Relaxed structures from a DFT study of these cases:
- an O vacancy with added H near the interface of amorphous HfO2 on amorphous InGa3Zn2O8
- an O vacancy near the interface of amorphous HfO2 on amorphous InGa3Zn2O8

They can include metastable forms and reference structures, such as a clean host or a free molecule. Learned potentials proposed many of the starting structures, and made any amorphous part.

A periodic cell (Ga30HHf40In10O159Zn20, charge +3), relaxed in r2SCAN:
260
Lattice="11 0 0 0 11 0 0 0 25.96" pbc="T T T"
O 8.077 2.363 0.019
O 6.333 8.191 0.126
Ga 0.912 4.871 0.157
O 0.614 1.383 0.4
H 7.367 2.699 0.641
O 4.492 5.762 0.601
Ga 1.781 9.306 0.554
O 4.247 10.973 0.631
O 0.435 8.053 0.779
O 3.454 8.453 0.829
Zn 4.792 1.881 0.877
O 10.283 5.847 0.991
O 7.758 10.304 1.141
In 9.888 2.549 1.227
O 1.855 5.474 1.661
O 7.14 5.648 1.83
In 9.739 9.809 1.803
O 6.288 2.54 1.942
Zn 6.943 7.719 1.948
O 1.029 10.353 1.92
Zn 7.315 0.925 2.02
Ga 1.453 1.264 2.141
O 3.197 2.011 2.139
Ga 4.481 9.76 2.059
Ga 0.572 6.765 2.245
O 8.856 7.829 2.291
O 0.656 3.039 2.448
In 3.55 6.669 2.367
O 9.371 0.905 2.521
Ga 8.937 5.646 2.542
Zn 2.663 3.794 2.744
O 9.01 3.774 2.682
Zn 6.019 4.242 2.814
O 5.195 8.055 2.863
O 5.776 0.002 3.027
O 1.82 7.859 3.02
O 4.254 4.867 3.414
O 3.355 10.167 3.452
O 10.627 5.891 3.586
Zn 4.086 0.999 3.676
Ga 1.556 9.613 3.699
Ga 0.164 4.13 3.915
O 10.305 9.576 3.909
O 1.21 0.743 4.062
Zn 8.251 2.853 4.183
O 8.195 6.075 4.29
In 9.05 7.958 4.51
Ga 6.731 10.629 4.536
In 10.16 0.643 4.557
O 1.887 4.276 4.591
Ga 5.372 7.887 4.74
O 7.071 8.86 4.697
O 6.604 3.671 4.802
O 3.461 6.909 4.884
O 8.079 0.94 5.002
O 10.149 3.013 5.043
O 3.727 2.011 5.206
Ga 3.449 5.068 5.195
O 1.598 9.267 5.545
Ga 7.208 5.243 5.553
O 5.872 6.442 5.722
O 5.876 0.257 6.014
In 1.967 1.267 6.01
Zn 5.116 2.909 6.124
Ga 2.752 8.019 6.154
O 4.565 8.701 6.358
O 9.746 7.907 6.46
O 10.877 0.31 6.558
Zn 0.066 9.272 6.741
Ga 10.459 3.398 6.85
O 4.129 4.516 6.822
Ga 7.473 1.04 6.863
O 7.962 5.165 7.231
Ga 4.748 10.373 7.156
O 1.096 2.677 7.277
O 10.544 5.152 7.31
O 3.033 0.009 7.378
Zn 5.673 7.238 7.431
O 6.373 2.379 7.501
O 9.131 2.285 7.594
Ga 9.13 6.619 7.628
O 2.008 7.472 7.732
O 8.385 10.701 7.783
Ga 9.99 0.587 8.24
O 7.426 7.632 8.227
Zn 0.916 5.902 8.327
O 5.847 10.46 8.601
In 7.731 3.615 8.681
O 0.383 9.863 8.673
Ga 4.225 4.672 8.774
O 4.55 6.655 8.875
Ga 7.472 9.403 8.872
Ga 2.21 10.353 8.911
Zn 1.78 2.674 9.01
O 3.789 2.871 9.118
Zn 5.465 1.592 9.161
O 10.211 6.923 9.216
Ga 2.869 7.408 9.458
O 3.507 9.198 9.529
O 6.032 4.627 9.572
O 2.378 5.482 9.596
O 1.953 0.797 9.964
Ga 10.726 8.72 10.041
O 9.926 1.017 10.059
O 7.187 2.049 10.051
O 8.951 9.341 10.144
In 6.329 6.643 10.201
O 8.874 4.181 10.438
O 6.426 8.84 10.472
O 1.365 7.888 10.594
O 1.14 3.158 10.746
Ga 9.559 5.896 10.687
Ga 4.879 9.913 10.682
O 4.846 0.732 10.761
Ga 8.309 0.938 11.007
Zn 0.512 0.48 11.17
In 3.321 2.013 11.206
O 8.148 6.875 11.195
Ga 1.852 4.82 11.407
Zn 7.212 3.485 11.53
O 3.555 4.043 11.66
O 10.986 5.343 11.676
Ga 7.949 8.82 11.696
O 5.051 6.718 11.848
O 0.093 9.637 11.858
In 10.268 3.16 11.999
O 7.691 10.696 12.21
O 4.507 9.396 12.385
O 8.336 2.124 12.487
Ga 4.73 5.092 12.506
Ga 1.148 8.078 12.491
O 10.972 1.322 12.839
O 2.113 6.357 12.81
O 2.804 0.966 12.928
O 6.25 4.176 12.957
Zn 5.679 8.079 13.178
O 1.297 3.758 13.315
O 10.588 7.438 13.38
O 7.577 8.266 13.385
Zn 10.35 10.429 13.466
Zn 3.451 10.249 13.632
O 9.714 4.218 13.798
Hf 0.249 5.553 13.849
Hf 7.416 0.839 14.07
Hf 1.561 1.985 14.091
O 2.107 8.654 14.058
O 4.292 5.267 14.352
Zn 8.926 7.485 14.507
O 5.733 2.061 14.67
Hf 3.177 6.946 14.685
O 8.905 10.705 14.746
Hf 5.737 4.05 15.009
O 4.911 7.974 14.961
O 0.488 10.788 15.063
O 8.475 2.172 15.341
O 6.103 10.65 15.255
O 1.659 5.695 15.351
O 3.043 2.5 15.479
O 3.285 10.618 15.535
O 7.318 5.108 15.59
O 10.069 5.995 15.597
O 0.428 2.179 15.783
Hf 9.119 4.134 15.777
Hf 9.928 0.873 16.116
Hf 4.59 1.035 16.067
O 7.949 7.936 16.127
Hf 1.565 9.489 16.129
Hf 6.164 8.896 16.383
O 2.7 7.694 16.584
O 10.987 8.149 16.699
O 5.406 3.965 17.004
O 10.944 4.143 17.033
Hf 0.679 6.245 17.044
Hf 1.826 3.023 17.135
O 5.479 7.198 17.526
O 10.079 10.421 17.532
O 5.916 1.218 17.595
O 8.438 4.292 17.714
Hf 9.125 8.534 17.698
Hf 6.846 5.644 17.768
O 9.505 1.847 17.928
O 3.468 1.884 17.864
O 4.931 9.712 17.938
O 7.473 9.729 17.889
O 2.073 10.134 17.907
O 2.178 4.847 18.001
Hf 3.709 8.065 18.387
O 1.028 1.876 18.629
O 8.259 6.878 18.634
Hf 5.256 2.874 18.757
Hf 10.049 3.673 18.867
O 10.762 5.793 18.891
O 1.665 7.517 18.935
Hf 6.345 10.937 19.171
Hf 9.978 0.413 19.291
Hf 2.623 0.544 19.276
O 6.058 4.792 19.394
O 10.138 8.516 19.551
O 6.899 2.135 19.745
O 3.837 6.474 19.666
Hf 1.769 5.624 19.891
O 4.589 0.946 19.978
O 3.213 9.412 20.068
O 8.268 10.808 20.149
O 0.707 10.835 20.22
O 0.686 3.928 20.35
O 8.861 4.575 20.263
O 4.129 3.46 20.373
Hf 9.476 6.586 20.372
Hf 1.037 8.796 20.406
O 9.735 2.113 20.548
O 6.069 9.755 20.954
O 2.341 1.589 21.141
Hf 4.731 5.321 21.128
Hf 7.664 3.248 21.199
O 0.433 6.883 21.219
O 7.972 7.707 21.235
Hf 0.538 2.272 21.472
O 2.644 5.625 21.724
Hf 4.327 9.047 21.832
Hf 7.989 9.607 21.806
Hf 4.174 1.999 21.919
O 6.649 4.86 21.917
O 5.312 7.171 22.019
O 10.035 9.627 22.041
O 2.247 8.524 22.165
O 6.238 2.039 22.368
O 9.234 5.856 22.416
O 4.168 10.962 22.52
O 4.243 3.94 22.837
Hf 7.244 6.575 22.863
Hf 1.625 6.827 23.021
O 0.489 3.51 23.063
O 8.522 3.055 23.161
O 0.32 0.976 23.263
O 7.412 8.531 23.568
O 8.417 0.034 23.732
Hf 9.815 4.484 23.751
Hf 10.563 10.179 23.806
O 0.202 8.21 23.935
O 3.108 1.703 24.033
O 4.338 8.935 23.991
Hf 7.075 1.827 24.157
O 3.123 6.358 24.309
O 5.832 5.907 24.402
O 0.369 5.843 24.521
Hf 3.799 10.83 24.543
Hf 1.234 2.201 24.649
O 6.003 0.192 24.71
Hf 4.178 4.413 24.732
O 8.528 5.98 24.794
O 1.828 10.247 24.935
O 5.513 2.923 25.194
Hf 7.355 9.769 25.2
Hf 4.578 7.407 25.288
O 2.333 3.83 25.42
Hf 10.103 7.306 25.374
O 10.626 3.575 25.495
O 9.468 9.313 25.471
Zn 6.95 5.586 25.94

A periodic cell (Ga30HHf40In10O159Zn20, net moment 1 μB), relaxed in r2SCAN:
260
Lattice="11 0 0 0 11 0 0 0 25.96" pbc="T T T"
O 6.289 8.336 0.059
Ga 0.868 4.854 0.17
O 0.638 1.35 0.391
Ga 1.799 9.343 0.573
O 4.315 10.979 0.641
O 4.512 5.725 0.72
O 0.459 8.094 0.837
O 10.252 5.842 0.947
O 3.441 8.45 0.901
Zn 4.783 1.885 0.977
In 9.789 2.492 1.158
O 7.735 10.161 1.168
O 1.825 5.52 1.648
O 7.177 5.795 1.687
Zn 7.276 0.886 1.801
Zn 7.015 7.859 1.824
In 9.768 9.817 1.818
O 1.043 10.377 1.933
Ga 1.421 1.291 2.146
O 6.29 2.587 2.086
Zn 5.72 4.539 2.121
Ga 4.504 9.769 2.094
O 3.177 2.027 2.165
Ga 0.517 6.777 2.259
O 8.921 7.839 2.309
O 0.606 3.052 2.397
O 9.344 0.877 2.475
Ga 8.886 5.615 2.536
In 3.471 6.752 2.473
O 8.92 3.738 2.606
Zn 2.629 3.835 2.712
O 5.232 8.068 2.856
O 5.766 0.035 2.999
O 1.723 7.863 3.125
O 4.242 4.889 3.37
O 3.335 10.163 3.463
O 10.576 5.838 3.555
Zn 4.045 0.996 3.723
Zn 7.607 2.832 3.683
Ga 1.494 9.661 3.734
Ga 0.152 4.098 3.905
O 10.312 9.632 3.955
O 1.18 0.762 4.06
O 8.142 6.072 4.265
In 10.092 0.79 4.524
O 1.892 4.316 4.549
In 9.047 7.963 4.495
Ga 6.734 10.65 4.502
Ga 5.434 7.881 4.73
O 7.087 8.884 4.707
O 8.011 0.997 4.93
O 3.471 6.904 4.866
O 10.23 2.98 5.038
O 6.562 3.582 5.054
Ga 3.474 5.051 5.179
O 3.672 2.004 5.25
Ga 7.205 5.194 5.544
O 1.615 9.312 5.588
O 5.877 6.429 5.728
O 5.862 0.256 5.997
In 1.908 1.252 6.031
Ga 2.756 8.023 6.134
Zn 5.062 2.899 6.178
O 4.569 8.693 6.352
O 9.734 7.91 6.455
O 10.823 0.332 6.555
Zn 0.019 9.319 6.699
Ga 7.465 1.117 6.785
Ga 10.441 3.407 6.815
O 4.071 4.526 6.854
Ga 4.741 10.377 7.134
O 1.064 2.679 7.314
O 7.936 5.189 7.26
O 10.533 5.163 7.284
O 3.033 0.023 7.403
Zn 5.662 7.232 7.427
O 6.317 2.34 7.573
O 9.094 2.313 7.58
Ga 9.122 6.617 7.618
O 2.035 7.438 7.719
O 8.325 10.756 7.787
Ga 9.943 0.627 8.226
O 7.41 7.645 8.242
Zn 0.934 5.88 8.275
O 5.787 10.409 8.63
In 7.697 3.617 8.678
O 0.385 9.841 8.668
Ga 4.208 4.663 8.79
O 4.551 6.652 8.897
Ga 7.454 9.421 8.862
Ga 2.198 10.344 8.908
Zn 1.765 2.66 9.028
Zn 5.471 1.532 9.178
O 3.772 2.861 9.153
O 10.208 6.911 9.213
Ga 2.857 7.395 9.455
O 6.015 4.616 9.619
O 2.37 5.467 9.604
O 3.47 9.184 9.574
O 1.956 0.78 9.989
Ga 10.72 8.697 10.016
O 9.917 1.025 10.065
O 7.183 2.047 10.082
O 8.948 9.345 10.142
In 6.338 6.644 10.193
O 8.872 4.165 10.456
O 6.429 8.831 10.496
O 1.346 7.854 10.605
Ga 9.564 5.88 10.676
Ga 4.873 9.892 10.677
O 4.865 0.714 10.802
O 1.132 3.148 10.773
Ga 8.3 0.922 11.012
Zn 0.496 0.462 11.164
In 3.333 2.004 11.2
O 8.161 6.865 11.205
Ga 1.849 4.817 11.408
Zn 7.204 3.471 11.537
O 3.546 4.035 11.69
O 10.985 5.34 11.693
Ga 7.957 8.804 11.695
O 5.088 6.696 11.875
O 0.093 9.622 11.865
In 10.26 3.14 11.995
O 7.688 10.68 12.222
O 4.505 9.374 12.392
O 8.337 2.1 12.506
Ga 4.745 5.071 12.517
Ga 1.147 8.063 12.494
O 2.115 6.348 12.824
O 2.833 0.964 12.939
O 10.993 1.31 12.856
O 6.24 4.125 12.988
Zn 5.688 8.072 13.19
O 1.31 3.76 13.34
O 10.598 7.433 13.415
O 7.588 8.257 13.393
Zn 10.359 10.407 13.466
Zn 3.454 10.236 13.633
O 9.72 4.194 13.803
Hf 0.247 5.537 13.859
Hf 7.419 0.813 14.072
Hf 1.59 1.989 14.085
O 2.115 8.632 14.071
O 4.288 5.246 14.366
Zn 8.933 7.485 14.524
O 5.74 2.023 14.701
Hf 3.179 6.927 14.698
O 8.905 10.672 14.737
Hf 5.708 4.011 15.039
O 4.919 7.945 14.975
O 0.485 10.726 15.067
O 8.492 2.14 15.329
O 6.112 10.613 15.273
O 1.659 5.68 15.357
O 3.077 2.486 15.491
O 3.283 10.598 15.534
O 7.3 5.063 15.599
O 10.064 5.961 15.61
O 0.47 2.125 15.779
Hf 9.11 4.103 15.781
Hf 9.947 0.835 16.096
Hf 4.607 0.987 16.098
Hf 1.571 9.449 16.145
O 7.955 7.886 16.151
Hf 6.168 8.856 16.411
O 2.708 7.661 16.608
O 10.996 8.104 16.717
O 5.4 3.936 17.038
O 10.954 4.1 17.018
Hf 1.844 2.98 17.144
Hf 0.678 6.199 17.06
O 10.092 10.376 17.506
O 5.942 1.197 17.612
O 5.484 7.172 17.554
O 8.442 4.261 17.712
Hf 9.133 8.485 17.733
Hf 6.843 5.607 17.797
O 3.488 1.85 17.883
O 9.524 1.823 17.878
O 4.937 9.698 17.926
O 7.484 9.685 17.904
O 2.135 10.088 17.904
O 2.175 4.815 18.006
Hf 3.692 8.063 18.428
O 1.042 1.799 18.588
O 8.241 6.832 18.673
Hf 5.264 2.826 18.796
Hf 10.069 3.635 18.868
O 10.761 5.752 18.894
O 1.663 7.507 18.994
Hf 10.053 0.408 19.249
Hf 6.389 10.915 19.198
Hf 2.655 0.49 19.308
O 6.088 4.734 19.429
O 10.138 8.428 19.542
O 3.836 6.42 19.652
O 6.902 2.074 19.796
Hf 1.78 5.608 19.909
O 4.607 0.921 19.998
O 3.255 9.406 20.102
O 8.344 10.793 20.117
O 8.867 4.526 20.242
O 0.756 10.781 20.185
O 0.72 3.896 20.335
O 4.149 3.431 20.413
Hf 9.468 6.502 20.425
O 9.829 2.082 20.45
Hf 0.979 8.762 20.498
O 6.124 9.729 20.915
O 2.34 1.576 21.153
Hf 7.631 3.265 21.225
Hf 4.728 5.305 21.164
O 0.407 6.795 21.266
O 8.047 7.673 21.302
Hf 0.531 2.277 21.517
O 2.653 5.59 21.74
Hf 8.078 9.615 21.788
Hf 4.373 9.041 21.872
O 10.228 9.463 21.931
Hf 4.17 1.995 21.982
O 6.63 4.882 21.967
O 5.271 7.164 21.994
O 2.282 8.448 22.163
O 6.21 2.162 22.492
O 9.132 5.703 22.462
O 4.28 10.965 22.557
O 8.696 2.787 22.895
O 4.223 3.952 22.888
Hf 7.22 6.643 22.919
O 0.46 3.46 23.116
Hf 1.623 6.764 23.065
O 0.399 0.922 23.24
O 7.112 8.675 23.433
O 8.622 10.76 23.5
Hf 10.632 10.133 23.725
Hf 9.655 4.355 23.84
O 3.145 1.697 24.015
O 0.33 8.203 23.97
O 4.298 8.928 24.038
Hf 7.06 2.212 24.298
O 5.778 5.952 24.444
O 3.092 6.358 24.401
O 0.297 5.785 24.494
Hf 3.877 10.85 24.581
Hf 1.252 2.175 24.663
O 8.437 6.611 24.72
O 6.214 0.374 24.778
Hf 4.131 4.474 24.772
O 7.997 3.926 24.982
O 1.929 10.285 24.964
Hf 7.46 9.83 25.1
O 5.421 2.988 25.355
O 2.32 3.82 25.449
Hf 10.171 7.339 25.382
Hf 4.614 7.431 25.365
O 10.662 3.509 25.521
O 9.554 9.379 25.451
Zn 7.189 5.465 25.784
H 8.414 1.605 25.946

A periodic cell (Ga30HHf40In10O159Zn20, charge +3), relaxed in r2SCAN:
260
Lattice="11 0 0 0 11 0 0 0 25.96" pbc="T T T"
O 6.294 8.553 0.23
O 0.349 1.317 0.317
H 5.838 3.024 0.552
O 4.402 5.866 0.644
O 0.564 7.824 0.626
Ga 1.714 9.241 0.58
Zn 3.832 1.886 0.704
O 4.485 10.924 0.724
O 7.935 0.137 0.825
O 3.407 8.474 0.913
In 9.721 2.622 1.091
O 9.873 6.108 1.111
Zn 6.303 0.836 1.429
O 5.561 2.672 1.465
O 7.008 5.585 1.64
O 1.706 5.467 1.692
Zn 6.858 7.568 1.847
In 9.597 10.052 1.819
O 0.9 10.248 1.922
Ga 4.403 9.647 2.137
O 2.764 1.845 2.247
Ga 0.346 6.701 2.237
Ga 0.93 1.205 2.266
O 8.56 8.319 2.349
In 3.38 6.667 2.421
O 0.462 3.108 2.485
O 8.555 3.587 2.518
Ga 8.742 5.451 2.503
O 9.899 0.992 2.588
Zn 5.841 4.316 2.696
Zn 2.461 3.716 2.787
O 5.138 7.969 2.894
O 5.641 0.009 3.063
O 1.58 7.763 3.087
O 4.075 4.791 3.388
O 3.234 9.998 3.505
O 10.409 5.759 3.589
Zn 3.738 0.857 3.709
Ga 1.375 9.526 3.752
Ga 0.097 4.111 4.007
O 10.281 9.577 4.022
O 7.943 6.149 4.098
O 1.171 0.666 4.182
Zn 8.157 2.745 4.177
In 8.902 8.007 4.454
Ga 6.645 10.642 4.52
In 10.123 0.602 4.699
O 6.492 3.652 4.667
O 1.791 4.24 4.682
Ga 5.32 7.855 4.758
O 6.95 8.887 4.823
O 3.385 6.864 4.875
O 8.024 0.899 4.991
O 10.007 3.012 5.066
O 3.652 1.976 5.204
Ga 3.383 5.023 5.208
Ga 7.13 5.213 5.448
O 1.536 9.212 5.612
O 5.796 6.39 5.728
O 5.812 0.247 6.03
In 1.931 1.228 6.09
Zn 5.072 2.857 6.08
Ga 2.696 7.963 6.172
O 9.646 7.844 6.404
O 4.504 8.636 6.391
O 10.855 0.274 6.657
O 4.089 4.461 6.821
Zn 10.978 9.194 6.753
Ga 7.41 0.977 6.884
Ga 10.383 3.365 6.871
O 7.935 5.098 7.106
Ga 4.72 10.31 7.166
O 1.037 2.675 7.287
O 10.492 5.111 7.344
Zn 5.641 7.182 7.44
O 3.018 10.967 7.41
O 6.332 2.359 7.475
O 9.075 2.231 7.606
Ga 9.087 6.558 7.594
O 1.99 7.384 7.754
O 8.347 10.646 7.79
Ga 9.935 0.548 8.281
O 7.396 7.55 8.255
Zn 0.881 5.846 8.355
In 7.693 3.596 8.639
O 5.827 10.392 8.607
O 0.365 9.774 8.687
Ga 4.196 4.63 8.772
O 4.532 6.601 8.899
Ga 7.457 9.335 8.887
Ga 2.176 10.286 8.919
Zn 1.743 2.639 9.011
O 3.76 2.83 9.117
Zn 5.433 1.564 9.151
O 10.178 6.887 9.203
Ga 2.848 7.348 9.475
O 3.48 9.142 9.547
O 6.023 4.587 9.567
O 2.359 5.42 9.611
O 1.921 0.753 9.944
O 7.167 2.012 10.024
O 9.896 0.978 10.079
Ga 10.712 8.655 10.053
In 6.318 6.601 10.224
O 8.943 9.29 10.157
O 8.86 4.156 10.397
O 6.425 8.8 10.494
O 1.345 7.823 10.615
O 4.828 0.691 10.749
Ga 9.548 5.865 10.683
Ga 4.869 9.87 10.67
O 1.125 3.105 10.752
Ga 8.275 0.917 11.016
Zn 0.497 0.443 11.167
In 3.295 1.967 11.193
O 8.139 6.834 11.224
Ga 1.847 4.755 11.422
Zn 7.182 3.47 11.473
O 3.564 3.994 11.667
O 10.983 5.31 11.672
Ga 7.954 8.783 11.722
O 5.037 6.687 11.867
O 0.104 9.603 11.88
In 10.236 3.151 11.997
O 7.707 10.665 12.231
O 4.516 9.362 12.383
O 8.298 2.123 12.477
Ga 4.713 5.058 12.529
Ga 1.158 8.044 12.507
O 10.921 1.301 12.814
O 2.142 6.327 12.83
O 2.746 0.903 12.89
O 6.29 4.203 12.926
Zn 5.692 8.053 13.181
O 1.313 3.727 13.286
O 10.603 7.396 13.392
O 7.594 8.234 13.422
Zn 10.373 10.41 13.476
Zn 3.452 10.225 13.609
O 9.739 4.212 13.806
Hf 0.296 5.523 13.856
Hf 7.441 0.825 14.081
Hf 1.512 1.931 14.066
O 2.113 8.629 14.082
O 4.371 5.246 14.392
Zn 8.936 7.389 14.526
O 5.754 2.079 14.671
Hf 3.225 6.926 14.699
O 8.955 10.695 14.757
Hf 5.899 4.077 14.978
O 4.96 7.957 14.981
O 0.597 10.898 15.055
O 6.143 10.646 15.238
O 8.463 2.155 15.351
O 2.995 2.399 15.441
O 1.732 5.645 15.366
O 3.356 10.566 15.516
O 7.483 5.101 15.588
O 10.166 5.955 15.62
O 0.297 2.345 15.688
Hf 9.28 4.051 15.818
Hf 4.62 1.021 16.036
Hf 9.965 0.887 16.111
Hf 1.61 9.51 16.128
O 8.021 7.875 16.18
Hf 6.25 8.887 16.375
O 2.742 7.693 16.588
O 0.051 8.151 16.691
O 5.52 4.073 16.99
Hf 1.884 3.078 17.071
O 0.053 4.181 17.104
Hf 0.766 6.259 17.055
O 5.976 1.241 17.543
O 5.583 7.221 17.54
O 10.24 10.428 17.5
O 8.562 4.309 17.733
Hf 7.003 5.681 17.745
Hf 9.223 8.557 17.719
O 3.563 1.967 17.824
O 7.586 9.787 17.834
O 9.575 1.859 17.91
O 5.044 9.728 17.929
O 2.227 10.135 17.887
O 2.275 4.868 18.005
Hf 3.795 8.101 18.371
O 1.124 1.872 18.495
Hf 5.355 2.924 18.664
O 8.369 6.913 18.681
Hf 10.173 3.676 18.912
O 10.873 5.834 18.931
O 1.766 7.556 18.958
Hf 6.454 10.988 19.131
Hf 2.674 0.606 19.222
Hf 10.102 0.42 19.276
O 6.322 4.758 19.438
O 3.936 6.448 19.584
O 10.234 8.58 19.57
O 6.961 2.136 19.681
O 4.645 0.978 19.933
Hf 1.854 5.653 19.888
O 3.33 9.412 20.076
O 8.365 10.833 20.094
O 0.856 10.852 20.16
O 4.273 3.557 20.3
O 9.008 4.615 20.282
O 0.818 3.954 20.376
Hf 9.566 6.62 20.436
Hf 1.147 8.84 20.415
O 9.972 2.099 20.462
O 6.15 9.929 21.024
O 2.408 1.693 21.112
Hf 7.56 3.482 21.051
Hf 4.751 5.448 21.128
O 0.505 6.941 21.247
O 8.084 7.805 21.267
Hf 0.612 2.351 21.572
Hf 4.319 2.035 21.743
O 2.736 5.751 21.736
Hf 8.114 9.711 21.803
O 5.351 7.309 21.924
Hf 4.415 9.154 21.852
O 6.604 4.994 22.003
O 10.142 9.832 22.054
O 2.303 8.63 22.204
O 6.317 2.158 22.314
O 9.239 5.881 22.474
O 4.096 0.127 22.632
O 8.655 3.105 22.786
O 4.158 3.847 22.822
Hf 7.333 6.689 22.914
Hf 1.63 6.952 23.049
O 0.481 3.537 23.193
O 0.577 1.012 23.324
O 7.545 8.668 23.592
O 8.539 0.185 23.729
Hf 9.724 4.416 23.93
O 0.156 8.307 23.906
Hf 10.657 10.287 23.869
Hf 7.309 2.016 24.03
O 4.499 8.959 23.987
O 3.136 6.483 24.34
O 5.851 6.127 24.421
O 0.334 5.934 24.502
Hf 4.281 4.606 24.612
Hf 3.884 10.784 24.619
O 6.08 0.441 24.68
O 3.204 1.69 24.822
Hf 1.242 2.294 24.792
O 8.482 6.048 24.771
O 5.922 3.428 25.04
O 1.915 10.179 24.984
Hf 7.401 9.976 25.174
O 8.496 3.189 25.325
O 2.533 3.933 25.416
Hf 10.024 7.379 25.357
Hf 4.676 7.485 25.405
O 9.484 9.404 25.573
O 10.911 3.764 25.659
Zn 7.125 4.955 25.754
Ga 1.208 5.084 25.941
